Relaxed structures from a DFT study of interstitial H near the interface of Hf0.5Zr0.5O2/SiO2 on Si(001)

They can include metastable forms and reference structures, such as a clean host or a free molecule. Learned potentials proposed many of the starting structures, and made any amorphous part.

A periodic cell (H9Hf34O260Si244Zr32, charge -1), relaxed in HSE06:
579
Lattice="10.8885 10.8885 0 -10.8885 10.8885 0 1.0861 -0.355 38.0228" pbc="T T T"
O -2.563 8.112 0.236
O -8.03 13.616 0.189
O 2.86 13.615 0.178
O -2.563 19.002 0.238
Si -1.425 9.268 0.27
Si -6.853 14.74 0.305
Si 4.036 14.74 0.298
Si -1.418 20.152 0.278
Si 1.599 1.729 0.443
Si 2.011 7.058 0.385
Si -6.777 9.393 0.444
Si 4.115 9.394 0.444
Si 1.601 12.615 0.427
Si 2.014 17.94 0.379
Si -3.682 6.972 0.513
Si -3.679 17.858 0.509
Si -1.705 3.573 0.637
Si -3.381 12.683 0.581
Si 7.51 12.684 0.591
Si -1.707 14.461 0.628
Si 0.247 8.152 1.554
Si -8.055 10.943 1.64
Si 2.835 10.946 1.635
Si 0.252 19.032 1.556
Si 3.028 5.463 1.73
Si -2.405 10.905 1.723
Si 8.488 10.904 1.728
Si -5.211 13.669 1.672
Si 5.676 13.671 1.673
Si 3.03 16.349 1.728
Si -2.574 5.386 1.818
Si -5.249 8.193 1.763
Si 5.642 8.191 1.76
Si -2.573 16.271 1.815
Si 0.104 2.762 1.878
Si 0.105 13.648 1.863
Si -1.096 6.797 3.005
Si -9.357 9.531 3.01
Si 1.532 9.535 3.007
Si -6.612 12.268 2.992
Si 4.276 12.269 2.991
Si -1.095 17.681 3.005
Si 1.564 4.161 3.082
Si -6.545 6.8 3.137
Si 4.344 6.801 3.136
Si -3.85 9.573 3.058
Si 7.04 9.57 3.058
Si 1.563 15.046 3.075
Si -1.103 1.291 3.207
Si -3.961 4.108 3.172
Si -1.103 12.181 3.199
Si -3.96 14.995 3.169
Si -2.538 2.708 4.448
Si -7.974 8.19 4.396
Si -2.479 8.166 4.378
Si 2.914 8.192 4.393
Si -5.254 10.916 4.394
Si 5.634 10.915 4.392
Si -7.956 13.63 4.388
Si -2.536 13.596 4.444
Si 2.931 13.629 4.385
Si 0.217 16.375 4.448
Si -2.478 19.052 4.378
Si -5.244 5.468 4.546
Si 0.216 5.492 4.45
Si -10.628 10.833 4.505
Si 0.259 10.837 4.501
Si -5.243 16.355 4.544
Si -1.154 4.093 5.779
Si 4.255 4.082 5.811
Si -3.828 6.837 5.809
Si 1.571 6.848 5.787
Si -6.6 9.543 5.768
Si -1.148 9.499 5.801
Si 4.288 9.544 5.766
Si -9.279 12.26 5.793
Si -3.903 12.253 5.787
Si 1.608 12.261 5.792
Si 6.983 12.251 5.788
Si -1.153 14.979 5.779
Si 4.252 14.97 5.81
Si -3.828 17.723 5.809
Si 1.57 17.732 5.787
Si -1.149 20.383 5.803
Si 0.216 2.728 7.136
Si 2.914 5.475 7.141
Si -5.224 8.192 7.143
Si 5.664 8.191 7.141
Si -2.521 10.887 7.119
Si 8.365 10.884 7.119
Si -5.247 13.618 7.146
Si 0.216 13.617 7.137
Si 5.637 13.617 7.145
Si 2.911 16.36 7.142
Si -2.494 5.449 7.169
Si 0.21 8.161 7.171
Si -7.934 10.906 7.166
Si 2.954 10.907 7.164
Si -2.493 16.337 7.169
Si 0.209 19.044 7.172
Si -1.171 1.362 8.477
Si -3.889 4.083 8.499
Si 1.563 4.116 8.491
Si -6.592 6.81 8.494
Si -1.142 6.809 8.539
Si 4.298 6.811 8.495
Si -9.315 9.528 8.501
Si -3.857 9.548 8.504
Si 1.574 9.532 8.503
Si 7.029 9.546 8.506
Si -6.571 12.268 8.528
Si -1.17 12.252 8.48
Si 4.314 12.267 8.528
Si -3.886 14.972 8.503
Si 1.561 15.003 8.495
Si -1.143 17.694 8.542
Si 2.956 2.787 9.838
Si 0.171 10.871 9.833
Si 11.058 10.867 9.829
Si 2.953 13.673 9.841
Si -5.24 5.446 9.863
Si 0.213 5.444 9.886
Si 5.651 5.448 9.866
Si -7.934 8.181 9.861
Si -2.519 8.179 9.88
Si 2.955 8.184 9.861
Si 8.367 8.176 9.882
Si -5.189 10.913 9.872
Si 5.695 10.912 9.872
Si -2.537 13.598 9.861
Si 8.347 13.596 9.854
Si 0.211 16.329 9.892
Si 1.563 1.38 11.068
Si 1.562 12.269 11.078
Si -1.204 4.087 11.19
Si -3.898 6.817 11.217
Si 1.587 6.823 11.217
Si 6.99 6.816 11.227
Si -6.527 9.532 11.197
Si 4.358 9.535 11.203
Si -1.202 14.975 11.205
Si 1.587 17.708 11.22
Si 4.318 4.107 11.273
Si -1.181 9.54 11.266
Si 9.706 9.538 11.265
Si -3.859 12.248 11.291
Si 7.028 12.247 11.288
Si 4.316 14.993 11.272
Si 0.17 2.654 12.423
Si -7.915 10.977 12.391
Si 2.97 10.976 12.404
Si 0.174 13.543 12.44
Si -2.548 5.465 12.569
Si 2.967 5.52 12.605
Si -5.202 8.178 12.634
Si 0.222 8.175 12.578
Si 5.685 8.182 12.639
Si -2.55 16.353 12.585
Si 2.967 16.404 12.608
Si 0.219 19.061 12.578
Si 8.331 10.849 12.698
Si -2.556 10.85 12.7
Si -5.209 13.621 12.661
Si 5.678 13.619 12.658
Si 1.525 4.045 13.691
Si -9.214 9.607 13.726
Si 1.67 9.605 13.743
Si 1.532 14.934 13.712
Si -1.159 6.819 13.926
Si -6.611 12.203 13.923
Si -1.104 12.21 13.933
Si 4.279 12.206 13.931
Si 9.786 12.214 13.92
Si -1.156 17.71 13.939
Si -6.628 6.915 14.049
Si -3.877 15.01 14.035
Si 7.017 15.013 14.018
Si 4.253 6.924 14.052
Si -3.882 9.478 14.152
Si 7.008 9.48 14.158
Si 0.567 0.187 15.143
Si 2.617 2.526 15.051
Si 0.045 5.181 15.056
Si 2.622 13.411 15.073
Si 0.044 16.068 15.072
Si -2.165 2.968 15.184
Si -7.607 8.772 15.199
Si 3.282 8.781 15.218
Si -5.793 10.402 15.224
Si 5.1 10.406 15.23
Si 0.563 11.072 15.163
Si -2.166 13.851 15.2
Si -5.026 5.76 15.32
Si 5.852 5.77 15.323
Si -2.643 7.847 15.469
Si 8.246 7.849 15.483
O 1.563 1.399 15.588
O 1.563 12.284 15.593
O -1.047 4.084 15.652
O -1.051 14.972 15.662
O -3.823 6.766 15.765
O 7.065 6.767 15.761
H 0.834 5.805 16.139
H 0.827 16.69 16.161
O 3.039 3.364 16.374
O 3.04 14.216 16.416
O -2.712 13.083 16.532
O 8.16 13.096 16.512
O 0.314 21.125 16.528
O 0.327 10.253 16.563
H -5.518 10.828 16.626
H 5.378 10.833 16.631
O 5.122 5.421 16.733
O 2.504 8.666 16.685
O 5.147 16.262 16.727
O 2.488 19.526 16.656
O -1.97 8.108 16.949
O -1.987 18.987 16.975
Si 1.3 9.374 17.54
Si 1.288 20.246 17.504
Si 2.579 3.409 17.925
O 6.463 14.401 17.947
O -4.406 14.456 17.891
O -0.849 5.937 17.983
Si -3.027 13.62 18.03
Si 7.869 13.603 18.023
Si 2.58 14.28 17.968
O -0.854 16.823 18.011
O 1.067 4.018 18.058
Si 5.317 4.657 18.136
O 1.065 14.892 18.085
Si 5.319 15.524 18.146
Si -1.091 7.524 18.198
O 0.35 8.257 18.212
Si -1.096 18.411 18.219
O 0.344 19.143 18.205
O -1.662 3.5 18.472
O -8.254 12.801 18.496
O -1.663 14.386 18.496
O 3.825 4.206 18.617
Si -0.388 4.519 18.638
O -8.913 10.271 18.64
O 2.652 12.801 18.582
O 3.822 15.104 18.633
O 1.98 10.274 18.694
Si -0.388 15.403 18.663
O -3.437 12.427 19.008
O 7.527 12.371 18.979
O -4.944 5.57 19.307
O 5.932 5.575 19.315
Si -8.831 11.661 19.463
Si 2.067 11.655 19.545
O -1.855 7.765 19.629
O -1.833 18.671 19.663
O 0.557 1.254 19.867
O 0.563 12.142 19.922
O -4.231 10.105 19.993
O 6.673 10.088 20.002
O -0.17 4.745 20.208
O -0.169 15.639 20.232
Si 7.556 11.434 20.285
Si -3.364 11.456 20.291
O 9.145 11.12 20.498
O -1.768 11.155 20.456
Si -4.501 5.202 20.828
O -7.926 11.507 20.779
Si -4.505 16.103 20.833
O 2.944 11.486 20.879
Si -0.471 1.021 21.071
O -3.059 4.539 21.081
Si -0.508 11.918 21.086
O -3.059 15.457 21.095
Si -1.665 7.998 21.232
Hf -4.872 8.803 21.32
Hf 6.004 8.818 21.341
Si -1.676 18.9 21.27
O -4.498 6.671 21.521
O 6.37 6.684 21.53
O -5.592 15.063 21.469
O 5.287 15.065 21.462
O -0.48 8.943 21.596
O 3.287 5.787 21.72
O -3.807 12.116 21.683
O 7.088 12.116 21.659
O 3.249 16.65 21.69
O -0.517 19.858 21.682
Zr -1.168 4.47 21.832
O -6.723 8.234 21.849
O -0.832 2.406 21.897
O 4.16 8.258 21.927
O -0.857 13.307 21.912
Zr -1.167 15.362 21.855
O -3.002 8.577 22.04
O 2.85 3.187 22.143
O -1.549 6.586 22.072
O 7.862 8.586 22.065
O -1.558 17.488 22.103
Si 3.906 4.386 22.229
O 1.573 7.696 22.212
O 2.869 14.042 22.189
Si 3.896 15.268 22.226
O 1.591 18.627 22.177
O 0.244 0.306 22.34
Si 3.043 7.208 22.434
O 0.126 11.171 22.375
Si 3.051 18.088 22.388
O -5.4 10.223 22.626
O 5.434 10.28 22.619
Hf -7.77 11.976 22.683
Hf 3.156 11.944 22.797
O 0.398 4.792 23.159
Zr 0.708 9.244 23.163
O 0.402 15.688 23.176
Zr 0.747 20.141 23.174
O -8.234 10.033 23.3
O 2.604 9.985 23.308
Zr -3.289 6.653 23.371
Zr -3.302 17.535 23.385
O -6.057 12.745 23.54
Hf -4.303 11.736 23.581
Hf 6.601 11.762 23.561
O 4.902 12.827 23.597
O 1.601 12.717 23.745
O 1.636 1.847 23.756
O 3.867 4.578 23.888
O -4.41 5.026 23.857
O 3.854 15.49 23.88
O -4.42 15.914 23.89
Hf -0.415 1.573 23.969
O -2.021 4.883 23.957
Hf -0.445 12.443 23.992
O 8.44 12.875 24.03
O -2.029 15.769 23.969
O 3.376 18.09 24.044
O 3.372 7.216 24.098
O -4.992 7.617 24.093
O 5.889 7.624 24.102
O -2.464 12.865 24.055
Hf 1.855 3.857 24.205
Zr -6.434 9.221 24.191
Zr 4.457 9.222 24.188
Hf 1.856 14.723 24.214
O 0.6 7.861 24.722
O 0.599 18.736 24.719
Zr -0.437 6.041 24.753
O -2.116 7.453 24.802
O -0.209 10.647 24.793
O 10.694 10.666 24.784
Zr -0.455 16.921 24.773
O -2.15 18.341 24.836
O 6.276 10.175 24.93
O -4.602 10.146 24.959
Hf 5.048 16.819 25.026
Hf 5.042 5.938 25.061
O 3.739 11.217 25.119
Zr -3.393 14.502 25.085
Zr 7.526 14.523 25.07
O 0.127 3.07 25.291
O -7.059 11.148 25.256
O 0.128 13.961 25.301
O 1.419 5.511 25.448
O -4.37 12.626 25.506
O 1.387 16.363 25.484
O 6.595 12.59 25.552
Zr -6.393 13.118 25.746
Zr 4.552 13.106 25.762
O 2.677 3.07 25.938
O 2.717 13.909 25.935
O -7.238 8.704 26.018
O -5.315 14.94 26.027
O 5.599 14.917 25.967
Hf 2.155 7.335 26.084
O 3.714 8.784 26.084
Hf 2.143 18.194 26.085
O -4.14 6.262 26.353
O 6.71 6.313 26.387
O -2.246 9.779 26.538
O -1.021 5.984 26.638
O 3.764 6.066 26.585
O 8.702 9.763 26.573
O 3.761 16.911 26.554
O -1.076 16.898 26.658
Hf -2.504 7.585 26.83
Hf -0.366 10.441 26.838
Hf 10.631 10.475 26.849
Zr 6.925 10.658 26.784
Hf 8.343 7.595 26.85
O 1.294 9.145 26.943
Zr -4.141 10.541 26.871
O 1.483 11.685 26.933
O 1.541 0.786 26.983
O -2.887 3.747 26.968
Zr -7.739 10.418 27.046
Zr 3.04 10.496 26.973
O -2.905 14.655 26.972
O 1.321 20.012 26.984
O -0.908 1.482 27.127
O -0.931 12.365 27.112
Hf 0.973 2.71 27.21
Hf 0.934 13.615 27.214
O 4.704 11.836 27.403
O -6.3 12.129 27.49
O 6.58 8.856 27.633
H -5.887 9.795 27.553
O -4.021 8.67 27.747
Zr -4.349 4.968 27.949
Zr -4.383 15.861 27.967
O 1.878 6.872 28.108
O -0.866 7.925 28.079
O 1.911 17.754 28.124
O -0.897 18.795 28.125
O -3.645 12.034 28.187
O 7.289 12.048 28.223
O -0.47 3.918 28.271
O -0.506 14.802 28.266
O 2.257 3.781 28.405
Hf -2.035 13.378 28.433
O 2.256 14.659 28.391
Hf 8.902 13.409 28.458
O 4.936 14.604 28.521
O 4.906 3.84 28.636
Zr 3.395 5.489 28.591
O -2.783 6.124 28.601
Zr 3.391 16.364 28.56
O -2.838 17.075 28.614
Hf -0.855 5.865 28.796
Hf -0.907 16.748 28.829
O -5.674 6.467 28.882
O 5.215 6.499 28.912
O -0.266 10.338 28.934
O 10.633 10.334 28.934
O 2.802 9.717 28.958
Zr 0.852 8.534 29.053
O -8.109 9.715 29.058
Zr 0.838 19.406 29.082
Zr -5.309 12.821 29.249
Zr 5.618 12.8 29.25
Hf -5.15 8.424 29.401
O 0.921 12.763 29.447
O 0.912 1.881 29.48
Hf 5.798 8.398 29.463
O -3.595 14.349 29.469
O 7.308 14.352 29.479
O 5.417 10.513 29.716
O -5.446 10.582 29.784
O 3.75 12.419 29.969
O -7.152 12.452 30.04
O 0.19 6.964 30.207
O 0.197 17.811 30.216
Hf 2.344 2.997 30.295
O -1.647 12.756 30.325
O 9.244 12.753 30.347
Hf 2.361 13.862 30.282
O 2.918 15.988 30.448
O 2.857 5.144 30.463
O -3.6 8.203 30.476
O 7.396 8.242 30.47
Hf 3.62 10.395 30.601
Hf -7.242 10.427 30.658
Zr -0.009 11.387 30.65
Zr 10.883 11.377 30.671
O -1.324 4.649 30.843
O -1.336 15.547 30.84
O -6.435 8.538 31.017
O 4.45 8.524 30.996
O 0.912 9.383 30.971
O 0.838 20.249 30.997
O 5.851 13.414 31.331
O -5.04 13.436 31.352
Zr -2.979 14.143 31.473
Zr 7.924 14.149 31.478
O 1.955 0.844 31.72
O 1.98 11.762 31.686
O 1.066 14.589 31.734
O 1.064 3.704 31.776
Si -3.202 8.431 32.013
Si 7.725 8.437 32.033
Si -0.304 4.514 32.071
Si -0.3 15.392 32.056
O 3.505 3.422 32.16
O -3.793 4.958 32.183
O -1.728 7.892 32.249
Hf 0.259 7.886 32.21
O 3.508 14.277 32.157
O -3.792 15.85 32.185
Hf 0.272 18.748 32.239
O 2.414 18.114 32.34
O -1.713 18.753 32.306
O 2.404 7.244 32.353
O -3.426 9.981 32.396
O 7.485 9.984 32.411
O -1.005 11.011 32.37
O 9.892 11.04 32.401
Zr 2.525 16.087 32.547
Zr 2.509 5.214 32.559
Si -6.065 13.52 32.607
Si 4.838 13.505 32.602
O 0.336 5.843 32.713
O -3.064 12.621 32.721
O 7.813 12.63 32.736
O 0.35 16.703 32.721
O -7.657 9.86 32.828
O 3.226 9.865 32.788
O -4.368 7.62 32.895
O 6.526 7.626 32.862
Hf -6.804 7.973 33.028
Hf 4.071 7.982 33.036
Si -2.478 11.154 33.008
Si 8.417 11.171 33.027
O -6.642 12.042 32.994
O 4.275 12.027 32.993
O 4.754 16.858 33.048
O 4.755 5.988 33.056
Si -8.143 11.377 33.109
Si 2.763 11.387 33.078
O -1.094 3.616 33.202
Si -4.491 5.966 33.199
Si 6.4 5.977 33.194
O -1.085 14.485 33.182
O 5.434 14.217 33.946
O 0.285 8.725 34.019
O -5.466 14.223 33.955
O 0.311 19.608 34.034
O 1.927 0.796 34.431
O 1.938 11.692 34.398
O 2.442 5.255 34.521
O 2.453 16.128 34.509
O -3.685 5.843 34.616
O -2.633 10.975 34.634
O -3.684 16.756 34.612
O 8.257 10.981 34.65
Si -0.887 3.455 34.849
Si -0.885 14.336 34.832
O 3.433 7.667 34.912
O 3.44 18.539 34.907
O 0.634 2.9 35.213
O 0.636 13.782 35.2
O -1.244 4.919 35.422
O -1.621 7.468 35.356
O -2.073 13.401 35.362
O 3.495 13.436 35.445
O 8.814 13.408 35.378
O -1.248 15.801 35.398
O -1.606 18.356 35.365
O 3.491 2.546 35.458
Si 2.462 6.511 35.533
Si -0.132 8.156 35.453
Si 1.969 12.848 35.54
Si -5.774 13.697 35.475
Si 5.118 13.699 35.469
Si 2.473 17.383 35.526
Si -0.114 19.035 35.464
Si 1.964 1.963 35.56
Si -2.396 6.067 35.583
O -4.676 12.484 35.62
O 6.212 12.486 35.627
Si -2.389 16.957 35.577
Si -3.067 12.148 35.65
Si 7.821 12.154 35.664
O 0.957 7.029 35.842
O 0.966 17.896 35.843
O -0.095 9.238 36.702
O -5.449 14.693 36.73
O 5.439 14.698 36.723
O -0.074 20.116 36.712
O 1.879 1.266 37.023
O 2.887 5.933 36.997
O 1.888 12.145 37.002
O 2.899 16.808 36.992
O -3.024 6.014 37.082
O -3.012 16.896 37.078
O -2.734 11.691 37.157
O 8.152 11.693 37.169
H -0.132 3.646 37.336
H -5.042 9.612 37.26
H 5.849 9.611 37.258
H -0.139 14.538 37.325
O -6.777 7.91 38
O 4.114 7.911 38.003
